Relaxed surfaces of Y3Ni6Cu2 (Im-3m)

Miller indices refer to the conventional cell with roughly a = 8.8 Å. A slab's termination, or an adsorbate's site, needn't be the most stable one. Unless it was free, the lattice is the bulk crystal's, which may come from another functional.

A (110) slab (8 Cu, 24 Ni and 12 Y atoms), relaxed in r2SCAN with the first 15 atoms held:
44
Lattice="7.5876 0 0 -2.5292 7.1537 0 0 0 25.868" pbc="T T F"
Cu 3.794 0 12.023
Ni 5.94 1.165 12.023
Y 1.041 1.472 12.023
Cu -1.265 3.577 12.023
Y 4.017 5.681 12.023
Ni -0.881 5.988 12.023
Y 4.017 2.525 13.845
Y 1.041 4.629 13.845
Ni 0 0 14.041
Ni 5.058 0.041 14.111
Ni 6.706 2.371 14.111
Ni -1.648 4.783 14.111
Ni 0 7.113 14.111
Cu 1.265 1.788 15.12
Cu 3.794 5.365 15.12
Y 6.085 1.063 7.618
Y -1.026 6.091 7.618
Ni 2.529 3.577 7.999
Ni 3.481 1.233 8.107
Ni 5.057 3.461 8.107
Ni 0.002 3.693 8.107
Ni 1.577 5.921 8.107
Cu 1.256 1.776 8.87
Cu 3.802 5.377 8.87
Ni 0 0 9.921
Ni 5.082 0.08 9.925
Ni 6.677 2.335 9.925
Ni -1.619 4.818 9.925
Ni -0.024 7.074 9.925
Y 3.993 2.542 10.264
Y 1.065 4.612 10.264
Ni 3.353 1.165 16.117
Ni -0.019 3.55 16.117
Ni 5.078 3.604 16.117
Ni 1.705 5.988 16.117
Ni 2.529 3.577 16.236
Y 6.114 1.042 16.419
Y -1.056 6.112 16.419
Ni 4.156 2.427 17.972
Ni 0.903 4.727 17.972
Cu 3.794 0 18.189
Y 1.493 2.112 18.224
Cu -1.265 3.577 18.189
Y 3.565 5.042 18.224

A (100) slab (12 Cu, 36 Ni and 18 Y atoms), relaxed in r2SCAN with the first 22 atoms held:
66
Lattice="8.7614 0 0 0 8.7614 0 0 0 27.0151" pbc="T T F"
Ni 1.427 1.427 12.031
Ni 7.334 1.427 12.031
Y 4.381 1.803 12.031
Y 1.803 4.381 12.031
Y 6.958 4.381 12.031
Y 4.381 6.958 12.031
Ni 1.427 7.334 12.031
Ni 7.334 7.334 12.031
Ni 2.954 0 13.458
Ni 5.808 0 13.458
Ni 0 2.954 13.458
Ni 0 5.808 13.458
Y 0 0 13.834
Cu 2.19 2.19 14.221
Cu 6.571 2.19 14.221
Cu 2.19 6.571 14.221
Cu 6.571 6.571 14.221
Y 4.381 4.381 14.608
Ni 4.381 1.427 14.984
Ni 1.427 4.381 14.984
Ni 7.334 4.381 14.984
Ni 4.381 7.334 14.984
Y 2.614 0 7.751
Y 6.147 0 7.751
Y 0 2.614 7.751
Ni 3.046 3.046 7.761
Ni 5.716 3.046 7.761
Ni 3.046 5.716 7.761
Ni 5.716 5.716 7.761
Y 0 6.147 7.751
Ni 4.381 1.413 9.047
Ni 1.413 4.381 9.047
Ni 7.349 4.381 9.047
Ni 4.381 7.349 9.047
Y 4.381 4.381 9.542
Cu 2.162 2.162 9.799
Cu 6.599 2.162 9.799
Cu 2.162 6.599 9.799
Cu 6.599 6.599 9.799
Y 0 0 10.23
Ni 2.937 0 10.585
Ni 5.824 0 10.585
Ni 0 2.937 10.585
Ni 0 5.824 10.585
Y 2.572 0 16.443
Y 6.189 0 16.443
Y 0 2.572 16.443
Ni 2.995 2.995 16.395
Ni 5.766 2.995 16.395
Ni 2.995 5.766 16.395
Ni 5.766 5.766 16.395
Y 0 6.189 16.443
Ni 4.381 1.641 17.826
Ni 1.641 4.381 17.826
Ni 7.12 4.381 17.826
Ni 4.381 7.12 17.826
Cu 2.079 2.079 18.53
Cu 6.682 2.079 18.53
Y 4.381 4.381 18.466
Cu 2.079 6.682 18.53
Cu 6.682 6.682 18.53
Ni 3.14 0 19.024
Ni 5.622 0 19.024
Ni 0 3.14 19.024
Ni 0 5.622 19.024
Y 0 0 19.203

A (321) slab (20 Cu, 60 Ni and 30 Y atoms), relaxed in r2SCAN with the first 50 atoms held:
110
Lattice="7.5876 0 0 -2.5292 18.9268 0 0 0 28.9358" pbc="T T F"
Y 1.041 17.973 11.919
Y 1.041 3.419 12.333
Ni 5.94 3.129 12.434
Ni 5.058 9.448 12.381
Ni 2.529 9.509 12.434
Ni -0.881 15.752 12.407
Ni 0 9.433 12.46
Y 4.017 15.984 12.608
Cu 3.794 2.028 12.815
Cu -1.265 11.491 12.815
Y 1.041 6.998 13.022
Ni 1.648 0.927 13.197
Ni 5.94 7.231 13.223
Ni 0 13.534 13.25
Ni 2.529 13.473 13.197
Ni 5.058 13.55 13.17
Y 6.546 0.637 13.297
Y 4.017 5.01 13.711
Ni 6.706 4.952 14.013
Cu 3.794 8.111 13.986
Ni 0.881 11.271 13.959
Cu -1.265 17.575 13.986
Y 3.57 11.213 14.261
Ni 0 2.688 14.722
Ni 1.648 8.992 14.749
Y 1.041 15.586 14.675
Ni 2.529 2.673 14.802
Ni 5.058 2.75 14.775
Ni -1.648 15.296 14.775
Y -1.041 9.225 14.95
Cu 1.265 4.732 15.157
Cu 3.794 14.195 15.157
Y 3.57 0.239 15.364
Ni 5.058 6.713 15.538
Ni 0 6.79 15.511
Ni 1.648 13.094 15.538
Ni 0.881 0.471 15.565
Ni 2.529 6.775 15.591
Y -1.041 12.804 15.639
Y 4.017 17.177 16.052
Cu 6.323 1.352 16.328
Ni 3.411 4.511 16.301
Cu 1.265 10.815 16.328
Ni -0.881 17.119 16.354
Y 6.1 4.453 16.603
Y 3.57 8.827 17.016
Ni 4.177 2.233 17.09
Ni 0.881 8.537 17.117
Ni 0 14.856 17.064
Ni 5.058 14.917 17.117
Y 3.577 16.852 7.677
Ni 0.916 16.567 8.074
Cu -1.269 15.534 8.158
Y 6.101 1.596 8.376
Y 1.5 14.099 8.632
Ni 3.434 1.664 8.846
Ni 4.168 14.516 8.764
Y -1.016 18.521 8.931
Ni 1.815 18.441 9.219
Cu 1.252 2.638 9.285
Cu 3.803 12.176 9.327
Y 6.091 10.172 9.985
Ni 2.537 16.161 10.03
Ni 5.096 16.267 10.097
Ni 6.702 3.422 10.206
Ni -0.04 16.215 10.159
Y 4.014 3.74 10.289
Ni 3.425 9.983 10.285
Cu 3.821 18.234 10.449
Cu 1.258 8.823 10.484
Y -1.476 13.729 10.672
Ni 5.066 1.365 10.821
Ni 0.014 1.297 10.854
Ni 2.464 1.311 10.936
Ni 3.353 13.936 10.924
Y 4.007 7.47 10.982
Ni -0.899 7.774 11.017
Y 1.459 11.765 11.351
Cu 6.212 5.426 11.547
Cu 1.25 14.845 11.646
Ni -1.608 18.032 11.592
Ni 4.229 11.742 11.674
Ni 2.499 14.803 17.169
Y 1.485 2.426 17.361
Cu 6.321 7.426 17.511
Y 3.606 12.378 17.626
Cu 1.26 16.888 17.567
Ni 2.535 0.001 17.708
Ni 4.131 6.369 17.847
Ni 5.055 18.757 17.757
Ni 2.538 18.886 17.806
Ni 0.93 12.701 17.894
Y 1.463 6.072 18.079
Y -1.057 10.465 18.261
Ni 3.476 16.631 18.495
Cu 3.695 4.087 18.589
Ni 1.658 10.381 18.668
Cu -1.226 13.574 18.709
Y -1.494 16.618 18.96
Ni 2.558 8.206 19.282
Ni 4.113 14.309 19.278
Ni 5.077 8.188 19.353
Ni 0.02 8.384 19.383
Y 1.51 14.632 19.681
Cu 3.882 10.175 19.805
Ni 2.579 12.224 19.982
Ni 0.045 12.005 20.064
Ni 5.085 12.187 20.112
Ni 6.136 10.007 20.692
Y 1.274 9.936 21.194

A (310) slab (16 Cu, 48 Ni and 24 Y atoms), relaxed in r2SCAN with the first 36 atoms held:
88
Lattice="8.7614 0 0 -4.3807 13.853 0 0 0 26.4454" pbc="T T F"
Ni 1.427 0.934 11.355
Ni 7.334 0.934 11.355
Y 2.577 5.541 11.386
Y 6.184 5.541 11.386
Ni -1.427 10.148 11.418
Ni 1.427 10.148 11.418
Cu -2.19 12.468 11.386
Cu 2.19 12.468 11.386
Y 4.381 0.815 11.712
Y 0 7.986 12.201
Ni 4.381 3.736 12.289
Ni 2.954 8.343 12.32
Ni 5.808 8.343 12.32
Ni 4.381 12.95 12.352
Cu 2.19 2.771 12.771
Cu 6.571 2.771 12.771
Ni 4.381 6.444 13.191
Ni -2.954 11.051 13.223
Ni 2.954 11.051 13.223
Ni 0 1.805 13.254
Y 0 11.408 13.342
Y 0 4.726 13.831
Ni -1.427 9.246 14.125
Ni 1.427 9.246 14.125
Y 1.803 0 14.157
Y 6.958 0 14.157
Ni 2.954 4.607 14.188
Ni 5.808 4.607 14.188
Cu -2.19 6.926 14.157
Cu 2.19 6.926 14.157
Y 4.381 9.127 14.482
Y 4.381 2.445 14.972
Ni 1.427 2.802 15.091
Ni 7.334 2.802 15.091
Ni 0 7.409 15.122
Ni 4.381 12.048 15.059
Ni -1.263 8.436 7.842
Ni 1.263 8.436 7.842
Y 4.381 8.38 7.794
Ni 0 3.233 7.998
Y 4.381 2.024 8.209
Y 0 6.215 8.537
Cu 2.119 4.174 8.67
Cu 6.642 4.174 8.67
Ni 2.987 6.434 8.747
Ni 5.774 6.434 8.747
Y -1.769 11.081 8.675
Y 1.769 11.081 8.675
Ni 1.629 1.811 8.878
Ni 7.133 1.811 8.878
Y 4.381 13.613 9.36
Ni 4.381 4.604 9.511
Ni 0 9.339 9.611
Ni -1.336 13.819 9.57
Ni 1.336 13.819 9.57
Cu -2.219 8.35 9.982
Cu 2.219 8.35 9.982
Ni 0 11.936 10.443
Ni 3.052 2.761 10.49
Ni 5.71 2.761 10.49
Ni 4.381 7.422 10.525
Y 0 3.14 10.614
Y 4.381 10.287 11.03
Cu -2.218 11.058 15.554
Cu 2.218 11.058 15.554
Ni -1.424 5.489 15.939
Ni 1.424 5.489 15.939
Ni 0 10.075 15.921
Ni 0 0.942 15.998
Y 4.381 5.897 16.166
Ni 2.779 3.719 16.828
Ni 5.982 3.719 16.828
Ni -2.969 12.966 16.812
Ni 2.969 12.966 16.812
Cu 2.265 1.35 16.865
Cu 6.497 1.35 16.865
Y -1.77 8.321 16.988
Y 1.77 8.321 16.988
Y 0 13.178 16.987
Y 0 3.453 17.416
Ni 4.381 2.175 17.637
Ni 0 6.322 17.623
Ni -1.26 11.005 17.693
Ni 1.26 11.005 17.693
Y 4.381 11.055 17.771
Cu 2.233 5.599 18.215
Cu 6.528 5.599 18.215
Ni 4.381 4.457 18.411

A (211) slab (12 Cu, 36 Ni and 18 Y atoms), relaxed in r2SCAN with the first 30 atoms held:
66
Lattice="7.5876 0 0 0 12.3905 0 0 0 26.4507" pbc="T T F"
Y 1.041 4.373 11.227
Y 1.041 8.018 11.227
Ni 0.881 0 11.34
Ni 5.94 4.107 11.38
Ni 5.94 8.284 11.38
Y 3.57 0 11.647
Cu 3.794 3.098 11.963
Cu 3.794 9.293 11.963
Y 4.017 6.195 12.279
Ni 1.648 2.089 12.546
Ni 1.648 10.302 12.546
Ni 6.706 6.195 12.586
Y 6.546 1.822 12.699
Y 6.546 10.568 12.699
Ni 0 4.107 13.711
Ni 0 8.284 13.711
Cu 1.265 0 13.751
Ni 2.529 4.107 13.792
Ni 5.058 4.177 13.751
Cu 1.265 6.195 13.751
Ni 5.058 8.213 13.751
Ni 2.529 8.284 13.792
Y 3.57 1.822 14.804
Y 3.57 10.568 14.804
Ni 3.411 6.195 14.917
Ni 0.881 2.089 14.957
Ni 0.881 10.302 14.957
Y 6.1 6.195 15.224
Cu 6.323 3.098 15.54
Cu 6.323 9.293 15.54
Y 6.098 1.864 7.677
Y 6.098 10.526 7.677
Ni 3.426 2.021 8.118
Ni 3.426 10.37 8.118
Cu 1.248 3.05 8.382
Cu 1.248 9.341 8.382
Y 1.495 0 8.62
Ni 4.342 0 8.905
Ni 6.701 3.987 9.134
Ni 6.701 8.403 9.134
Y 4.008 4.314 9.158
Y 4.008 8.077 9.158
Cu 6.35 0 10.144
Ni 5.066 2.09 10.127
Cu 6.215 6.195 10.079
Ni 5.066 10.301 10.127
Ni 0.014 2.025 10.178
Ni 2.47 2.044 10.25
Ni 2.47 10.346 10.25
Ni 0.014 10.366 10.178
Y 6.505 0 15.719
Ni 1.641 0 16.145
Ni 4.13 4.086 16.08
Ni 4.13 8.305 16.08
Y 1.461 4.34 16.362
Y 1.461 8.051 16.362
Ni 2.547 2.026 17.146
Ni 2.547 10.365 17.146
Ni 0.011 1.832 17.213
Ni 5.069 2.035 17.223
Cu 3.691 6.195 17.241
Ni 5.069 10.356 17.223
Ni 0.011 10.558 17.213
Cu 3.869 0 17.31
Ni 6.121 0 18.204
Y 1.254 0 18.719

A (411) slab (20 Cu, 60 Ni and 30 Y atoms), relaxed in r2SCAN with the first 43 atoms held:
110
Lattice="12.3905 0 0 -6.1952 13.1421 0 0 0 26.2931" pbc="T T F"
Ni 2.089 0.033 11.392
Ni 10.302 0.033 11.392
Ni 4.177 4.381 11.415
Ni 8.213 4.381 11.415
Ni -2.089 8.728 11.439
Ni 2.089 8.728 11.439
Cu -3.098 10.952 11.415
Cu 3.098 10.952 11.415
Y 0 10.823 11.78
Y -1.822 6.099 12.023
Y 1.822 6.099 12.023
Ni 4.107 1.936 12.065
Ni 8.284 1.936 12.065
Ni 6.195 6.283 12.088
Cu 0 0.73 12.448
Cu 6.195 0.73 12.448
Ni 0 8.319 12.808
Ni -2.089 12.666 12.831
Ni 2.089 12.666 12.831
Y 4.373 8.503 12.873
Y 8.018 8.503 12.873
Y 6.195 3.78 13.116
Ni 2.089 1.427 13.504
Ni 10.302 1.427 13.504
Cu 3.098 3.651 13.48
Cu 9.293 3.651 13.48
Ni 4.107 5.874 13.457
Ni 8.284 5.874 13.457
Ni -2.018 10.222 13.48
Ni 2.018 10.222 13.48
Y 0 3.522 13.845
Ni -2.089 7.777 14.13
Ni 2.089 7.777 14.13
Y -4.373 11.94 14.088
Y 4.373 11.94 14.088
Ni 0 12.124 14.153
Cu 0 6.571 14.513
Cu 6.195 6.571 14.513
Ni 0 1.018 14.873
Y 4.373 1.202 14.938
Y 8.018 1.202 14.938
Ni -2.089 5.365 14.896
Ni 2.089 5.365 14.896
Y 6.195 12.419 7.69
Ni 2.147 3.192 8.275
Ni 10.243 3.192 8.275
Cu 0 2.283 8.423
Y 0 5.324 8.769
Y -2.113 9.812 8.798
Y 2.113 9.812 8.798
Ni 1.979 0.911 8.885
Ni 10.411 0.911 8.885
Ni 6.195 9.991 8.931
Cu 2.989 5.081 9.38
Cu 9.401 5.081 9.38
Ni -4.232 11.623 9.388
Ni 4.232 11.623 9.388
Ni 4.099 2.901 9.581
Ni 8.292 2.901 9.581
Y 6.195 5.015 9.587
Ni -2.195 7.295 9.556
Ni 2.195 7.295 9.556
Y 4.345 0.249 9.912
Y 8.045 0.249 9.912
Ni 0 0.383 10.078
Ni -4.164 9.171 10.086
Ni 4.164 9.171 10.086
Cu 0 8.034 10.254
Cu 6.195 8.011 10.386
Ni 6.195 2.462 10.737
Ni 4.168 6.752 10.771
Ni 8.222 6.752 10.771
Y 1.776 2.714 10.856
Y 10.614 2.714 10.856
Y 6.195 11.089 11.16
Y 0 9.594 15.238
Ni 1.996 2.889 15.495
Ni 10.394 2.889 15.495
Ni -2.001 11.628 15.473
Ni 2.001 11.628 15.473
Ni 4.098 7.248 15.551
Ni 8.293 7.248 15.551
Cu -3.075 9.467 15.563
Cu 3.075 9.467 15.563
Y 6.195 9.383 15.688
Ni 1.998 0.518 16.16
Ni 10.393 0.518 16.16
Y 4.347 4.666 16.19
Y 8.044 4.666 16.19
Ni 0 4.855 16.167
Cu 6.195 12.362 16.559
Cu 0 12.326 16.731
Ni 6.195 7.075 16.869
Ni -4.138 11.256 16.855
Ni 4.138 11.256 16.855
Y -1.883 7.022 17.043
Y 1.883 7.022 17.043
Y 0 2.158 17.373
Ni -1.953 4.305 17.375
Ni 1.953 4.305 17.375
Ni -2.275 13.027 17.354
Ni 2.275 13.027 17.354
Cu 3.119 2.185 17.508
Cu 9.271 2.185 17.508
Ni 4.315 8.792 17.461
Ni 8.075 8.792 17.461
Ni 6.195 10.365 17.933
Y -2.104 10.581 18.142
Y 2.104 10.581 18.142
Cu 0 5.109 18.513
